Relaxed structures: P63/mmc Ti2AlN(0001) on Pm-3m Cu3Au(111)

3 cells of Ti2AlN(0001) on 1 of Cu3Au(111), with [01-10] along [10-1]; the film is strained by +2.3% and +2.3% in the plane and −1.1% along its normal. The learned potential PET-MAD placed the film on the substrate, for up to three pairs of terminations. DFT then relaxed up to 6 Å on each side of the interface, with the rest of the substrate held and the rest of the film rigid, and the same atoms of each slab alone.

The interface (6 Al, 6 Au, 18 Cu, 6 N and 12 Ti atoms), relaxed in r2SCAN+rVV10:
48
Lattice="5.2693 0 0 -2.6347 4.5633 0 0 0 38.4" pbc="T T F"
Au 2.637 1.525 7.134
Cu 0.002 1.471 7.248
Cu -1.36 3.833 7.248
Cu 1.362 3.831 7.249
Cu 1.331 0.769 9.332
Cu 3.94 0.771 9.334
Au 0.002 3.044 9.35
Cu 2.636 3.032 9.332
Au 0.001 0.002 11.468
Cu 2.635 0.004 11.47
Cu 1.32 2.282 11.471
Cu 3.948 2.281 11.469
Au 2.64 1.523 13.609
Cu -0.001 1.558 13.59
Cu -1.331 3.817 13.615
Cu 1.319 3.806 13.614
Cu 1.263 0.794 15.718
Cu 4.019 0.768 15.726
Cu 2.623 2.996 15.782
Au -0.018 3.092 15.778
Cu 2.646 0.35 17.756
Au -2.575 4.509 17.94
Cu -1.25 2.316 18.002
Cu 1.19 2.404 18.017
Ti -0.035 4.124 20.143
Ti -0.039 1.201 20.204
Ti 2.58 2.659 20.19
N 1.719 1.133 21.276
N -0.931 2.675 21.326
N 1.709 4.195 21.28
Ti 3.459 1.136 22.432
Ti 0.839 2.676 22.444
Ti -1.801 4.197 22.427
Al -0.045 1.15 24.654
Al 2.59 2.671 24.654
Al -0.045 4.192 24.654
Ti 3.468 1.149 26.841
Ti 0.833 2.67 26.841
Ti -1.802 4.191 26.841
N 1.712 1.149 27.97
N -0.923 2.67 27.97
N 1.712 4.191 27.97
Ti -0.043 1.146 29.121
Ti 2.592 2.667 29.121
Ti -0.043 4.189 29.121
Al 3.479 1.144 31.331
Al 0.845 2.665 31.331
Al -1.79 4.186 31.331

The strained slab of P63/mmc Ti2AlN(0001) alone (6 Al, 6 N and 12 Ti atoms), relaxed in r2SCAN+rVV10:
24
Lattice="5.2693 0 0 -2.6347 4.5633 0 0 0 25.6" pbc="T T F"
Ti -0.026 1.164 7.216
Ti 2.608 2.685 7.216
Ti -0.026 4.206 7.216
N 1.729 1.163 8.315
N -0.906 2.684 8.314
N 1.729 4.205 8.314
Ti 3.485 1.162 9.46
Ti 0.851 2.684 9.46
Ti -1.784 4.205 9.46
Al -0.026 1.166 11.682
Al 2.609 2.687 11.682
Al -0.026 4.208 11.682
Ti 3.486 1.165 13.87
Ti 0.852 2.686 13.87
Ti -1.783 4.207 13.87
N 1.731 1.164 14.999
N -0.904 2.686 14.999
N 1.731 4.207 14.999
Ti -0.024 1.162 16.15
Ti 2.61 2.683 16.15
Ti -0.024 4.204 16.15
Al 3.498 1.16 18.36
Al 0.863 2.681 18.36
Al -1.771 4.202 18.36

The interface (6 Al, 6 Au, 18 Cu, 6 N and 12 Ti atoms), relaxed in r2SCAN+rVV10:
48
Lattice="5.2693 0 0 -2.6347 4.5633 0 0 0 38.4" pbc="T T F"
Au 2.637 1.525 7.205
Cu 0.002 1.471 7.32
Cu -1.36 3.833 7.32
Cu 1.362 3.831 7.321
Cu 1.331 0.769 9.404
Cu 3.94 0.771 9.406
Au 0.002 3.044 9.421
Cu 2.636 3.032 9.403
Au 0.001 0.002 11.54
Cu 2.635 0.004 11.542
Cu 1.32 2.282 11.543
Cu 3.948 2.281 11.541
Cu -0.021 1.522 13.682
Au 2.616 1.529 13.682
Cu -1.315 3.797 13.671
Cu 1.31 3.818 13.687
Cu 1.262 0.73 15.789
Au 0 3.039 15.834
Cu 2.635 3.086 15.803
Cu 3.866 0.81 15.86
Cu 1.495 2.179 17.864
Au 5.17 0.044 17.99
Cu -0.05 4.501 18.04
Cu -1.262 2.351 18.106
Al 3.344 1.029 20.125
Al 0.61 2.511 20.104
Al -1.785 3.963 20.175
Ti 1.591 0.984 22.33
Ti 1.59 4.019 22.327
Ti -1.047 2.487 22.358
N -0.164 0.972 23.475
N 2.466 2.499 23.474
N -0.168 4.019 23.471
Ti 3.342 0.97 24.621
Ti 0.713 2.497 24.619
Ti -1.925 4.019 24.621
Al 1.589 0.974 26.828
Al -1.046 2.495 26.828
Al 1.588 4.016 26.828
Ti 3.342 0.974 29.041
Ti 0.707 2.495 29.041
Ti -1.927 4.016 29.041
N -0.172 0.975 30.153
N 2.462 2.496 30.153
N -0.172 4.018 30.153
Ti 1.585 0.971 31.271
Ti -1.05 2.493 31.271
Ti 1.585 4.014 31.271

The strained slab of P63/mmc Ti2AlN(0001) alone (6 Al, 6 N and 12 Ti atoms), relaxed in r2SCAN+rVV10:
24
Lattice="5.2693 0 0 -2.6347 4.5633 0 0 0 25.6" pbc="T T F"
Al 3.33 0.993 7.22
Al 0.695 2.513 7.22
Al -1.939 4.034 7.22
Ti 1.573 0.991 9.413
Ti -1.062 2.512 9.413
Ti 1.573 4.034 9.413
N -0.185 0.989 10.576
N 2.45 2.51 10.576
N -0.185 4.031 10.576
Ti 3.326 0.985 11.714
Ti 0.691 2.506 11.714
Ti -1.943 4.027 11.714
Al 1.572 0.986 13.918
Al -1.063 2.507 13.918
Al 1.572 4.029 13.918
Ti 3.325 0.986 16.131
Ti 0.69 2.507 16.131
Ti -1.944 4.029 16.131
N -0.189 0.988 17.244
N 2.446 2.509 17.244
N -0.189 4.03 17.244
Ti 1.568 0.984 18.361
Ti -1.067 2.505 18.361
Ti 1.568 4.026 18.361
